Relaxed structures from a DFT study of SiI adsorbed on Co/Si-terminated CoSi(100)

They can include metastable forms and reference structures, such as a clean host or a free molecule. Learned potentials proposed many of the starting structures, and made any amorphous part.

A slab (Co48ISi49), relaxed in rev-vdW-DF2 with the first 48 atoms held:
98
Lattice="12.4992 0 0 -3.1248 9.3744 0 0 0 22.5" pbc="T T F"
Co 0 2.219 6
Co 6.25 2.219 6
Co 3.125 5.344 6
Co 9.374 5.344 6
Co 0 8.469 6
Co 6.25 8.469 6
Si 0.983 0 6.055
Si 7.232 0 6.055
Si 4.107 3.125 6.055
Si 10.357 3.125 6.055
Si 0.983 6.25 6.055
Si 7.232 6.25 6.055
Si 4.687 0.58 6.874
Si 10.937 0.58 6.874
Co 2.468 1.562 6.929
Co 8.718 1.562 6.929
Si 1.562 3.704 6.874
Si 7.812 3.704 6.874
Co -0.657 4.687 6.929
Co 5.593 4.687 6.929
Si -1.562 6.829 6.874
Si 4.687 6.829 6.874
Co 2.468 7.812 6.929
Co 8.718 7.812 6.929
Co 4.687 2.468 8.21
Co 10.937 2.468 8.21
Co 1.562 5.593 8.21
Co 7.812 5.593 8.21
Co -1.562 8.718 8.21
Co 4.687 8.718 8.21
Si 0.58 1.562 8.264
Si 6.829 1.562 8.264
Si 3.704 4.687 8.264
Si 9.954 4.687 8.264
Si 0.58 7.812 8.264
Si 6.829 7.812 8.264
Co 5.344 0 9.139
Co 11.594 0 9.139
Si 3.125 0.983 9.084
Si 9.374 0.983 9.084
Co 2.219 3.125 9.139
Co 8.469 3.125 9.139
Si 0 4.107 9.084
Si 6.25 4.107 9.084
Co -0.906 6.25 9.139
Co 5.344 6.25 9.139
Si 3.125 7.232 9.084
Si 9.374 7.232 9.084
Co 0.021 2.214 10.421
Co 6.256 2.209 10.424
Co 3.134 5.344 10.424
Co 9.397 5.341 10.411
Co 0.007 8.461 10.431
Co 6.26 8.486 10.421
Si 7.231 0.005 10.493
Si 4.105 3.121 10.5
Si 10.366 3.125 10.484
Si 0.985 6.247 10.502
Si 7.236 6.26 10.46
Si -2.145 9.363 10.506
Si 4.693 0.559 11.307
Si 10.959 0.586 11.303
Co 2.484 1.529 11.316
Co 8.73 1.559 11.345
Si 1.575 3.695 11.306
Si 7.824 3.665 11.3
Co -0.626 4.659 11.301
Co 5.59 4.68 11.31
Si -1.568 6.81 11.32
Si 4.701 6.821 11.309
Co 2.49 7.778 11.326
Co 8.73 7.779 11.337
Co 7.859 5.551 12.527
Co 4.732 2.475 12.625
Co 10.993 2.504 12.6
Co 1.631 5.615 12.629
Co -1.536 8.719 12.628
Co 4.711 8.74 12.607
Si 6.829 7.882 12.746
Si 6.859 1.524 12.849
Si 9.979 4.662 12.81
Si 0.592 7.782 12.845
Si 0.611 1.542 12.869
Si 3.761 4.689 12.89
Co 2.223 3.076 13.399
Si 6.295 4.042 13.422
Co -0.925 6.18 13.416
Co 2.207 9.305 13.418
Co 8.436 9.346 13.413
Si 3.209 0.927 13.469
Si 9.472 0.974 13.501
Co 8.443 3.057 13.521
Si 0.102 4.07 13.467
Co 5.456 6.2 13.467
Si 3.256 7.184 13.497
Si 9.426 7.17 13.599
Si 7.409 6.225 14.77
I 8.444 3.804 15.977

A slab (Co48ISi49), relaxed in rev-vdW-DF2 with the first 48 atoms held:
98
Lattice="12.4992 0 0 -3.1248 9.3744 0 0 0 22.5" pbc="T T F"
Co 0 2.219 6
Co 6.25 2.219 6
Co 3.125 5.344 6
Co 9.374 5.344 6
Co 0 8.469 6
Co 6.25 8.469 6
Si 0.983 0 6.055
Si 7.232 0 6.055
Si 4.107 3.125 6.055
Si 10.357 3.125 6.055
Si 0.983 6.25 6.055
Si 7.232 6.25 6.055
Si 4.687 0.58 6.874
Si 10.937 0.58 6.874
Co 2.468 1.562 6.929
Co 8.718 1.562 6.929
Si 1.562 3.704 6.874
Si 7.812 3.704 6.874
Co -0.657 4.687 6.929
Co 5.593 4.687 6.929
Si -1.562 6.829 6.874
Si 4.687 6.829 6.874
Co 2.468 7.812 6.929
Co 8.718 7.812 6.929
Co 4.687 2.468 8.21
Co 10.937 2.468 8.21
Co 1.562 5.593 8.21
Co 7.812 5.593 8.21
Co -1.562 8.718 8.21
Co 4.687 8.718 8.21
Si 0.58 1.562 8.264
Si 6.829 1.562 8.264
Si 3.704 4.687 8.264
Si 9.954 4.687 8.264
Si 0.58 7.812 8.264
Si 6.829 7.812 8.264
Co 5.344 0 9.139
Co 11.594 0 9.139
Si 3.125 0.983 9.084
Si 9.374 0.983 9.084
Co 2.219 3.125 9.139
Co 8.469 3.125 9.139
Si 0 4.107 9.084
Si 6.25 4.107 9.084
Co -0.906 6.25 9.139
Co 5.344 6.25 9.139
Si 3.125 7.232 9.084
Si 9.374 7.232 9.084
Co 0.015 2.207 10.422
Co 6.261 2.224 10.424
Co 3.141 5.34 10.426
Co 9.396 5.345 10.416
Co 0.008 8.465 10.427
Co 6.261 8.478 10.43
Si 7.235 0.01 10.499
Si 4.108 3.119 10.497
Si 10.367 3.112 10.483
Si 0.988 6.25 10.492
Si 7.234 6.271 10.459
Si -2.147 9.364 10.507
Si 4.696 0.562 11.305
Si 10.938 0.564 11.32
Co 2.485 1.526 11.317
Co 8.72 1.567 11.339
Si 1.575 3.687 11.304
Si 7.827 3.691 11.289
Co -0.61 4.654 11.292
Co 5.597 4.683 11.321
Si -1.561 6.821 11.316
Si 4.705 6.824 11.323
Co 2.485 7.785 11.305
Co 8.734 7.782 11.332
Co 7.848 5.582 12.547
Co 4.736 2.468 12.618
Co 10.982 2.475 12.606
Co 1.625 5.619 12.617
Co -1.53 8.72 12.63
Co 4.731 8.749 12.614
Si 10.035 4.658 12.728
Si 3.729 4.659 12.835
Si 6.841 7.793 12.818
Si 0.602 1.528 12.851
Si 6.896 1.541 12.915
Si 0.603 7.792 12.854
Co 2.215 3.061 13.403
Si 6.313 4.011 13.423
Co -0.904 6.176 13.403
Co 2.222 9.315 13.408
Co 8.431 9.318 13.434
Si 3.219 0.923 13.473
Si 9.446 0.989 13.525
Co 8.479 3.177 13.491
Si 0.107 4.064 13.472
Co 5.365 6.127 13.495
Si 3.228 7.2 13.453
Si 9.445 7.165 13.586
Si 8.449 5.105 14.824
I 6.004 6.042 15.982

A slab (Co48ISi49), relaxed in rev-vdW-DF2 with the first 48 atoms held:
98
Lattice="12.4992 0 0 -3.1248 9.3744 0 0 0 22.5" pbc="T T F"
Co 0 2.219 6
Co 6.25 2.219 6
Co 3.125 5.344 6
Co 9.374 5.344 6
Co 0 8.469 6
Co 6.25 8.469 6
Si 0.983 0 6.055
Si 7.232 0 6.055
Si 4.107 3.125 6.055
Si 10.357 3.125 6.055
Si 0.983 6.25 6.055
Si 7.232 6.25 6.055
Si 4.687 0.58 6.874
Si 10.937 0.58 6.874
Co 2.468 1.562 6.929
Co 8.718 1.562 6.929
Si 1.562 3.704 6.874
Si 7.812 3.704 6.874
Co -0.657 4.687 6.929
Co 5.593 4.687 6.929
Si -1.562 6.829 6.874
Si 4.687 6.829 6.874
Co 2.468 7.812 6.929
Co 8.718 7.812 6.929
Co 4.687 2.468 8.21
Co 10.937 2.468 8.21
Co 1.562 5.593 8.21
Co 7.812 5.593 8.21
Co -1.562 8.718 8.21
Co 4.687 8.718 8.21
Si 0.58 1.562 8.264
Si 6.829 1.562 8.264
Si 3.704 4.687 8.264
Si 9.954 4.687 8.264
Si 0.58 7.812 8.264
Si 6.829 7.812 8.264
Co 5.344 0 9.139
Co 11.594 0 9.139
Si 3.125 0.983 9.084
Si 9.374 0.983 9.084
Co 2.219 3.125 9.139
Co 8.469 3.125 9.139
Si 0 4.107 9.084
Si 6.25 4.107 9.084
Co -0.906 6.25 9.139
Co 5.344 6.25 9.139
Si 3.125 7.232 9.084
Si 9.374 7.232 9.084
Co 0.015 2.216 10.422
Co 6.262 2.221 10.428
Co 3.137 5.341 10.419
Co 9.394 5.341 10.423
Co 0.011 8.477 10.428
Co 6.26 8.459 10.426
Si 4.112 3.122 10.49
Si 10.359 3.122 10.493
Si 7.234 6.245 10.491
Si 0.983 6.258 10.474
Si -2.141 9.373 10.499
Si 4.106 9.369 10.492
Si 4.688 0.579 11.314
Si 10.947 0.552 11.302
Co 8.738 1.525 11.308
Co 2.475 1.555 11.326
Si 1.565 3.698 11.306
Si 7.832 3.686 11.297
Co -0.639 4.665 11.317
Co 5.626 4.662 11.328
Si -1.548 6.816 11.312
Si 4.697 6.816 11.326
Co 2.477 7.794 11.317
Co 8.74 7.774 11.315
Co 4.73 2.497 12.62
Co 10.978 2.461 12.602
Co 1.617 5.616 12.598
Co 7.863 5.599 12.599
Co -1.516 8.735 12.62
Co 4.721 8.745 12.608
Si 3.745 4.665 12.746
Si 0.606 7.823 12.837
Si 6.837 7.771 12.831
Si 0.622 1.533 12.864
Si 6.858 1.549 12.851
Si 9.984 4.678 12.858
Co 8.48 3.063 13.392
Co -0.876 6.189 13.438
Co 2.199 9.339 13.424
Co 8.46 9.298 13.407
Si 9.467 0.921 13.465
Si 3.207 0.979 13.506
Co 2.217 3.133 13.47
Si -0.001 4.019 13.478
Si 6.381 4.047 13.526
Co 5.33 6.166 13.472
Si 3.203 7.211 13.504
Si 9.48 7.176 13.477
Si 1.815 4.922 14.865
I 5.502 5.188 15.879
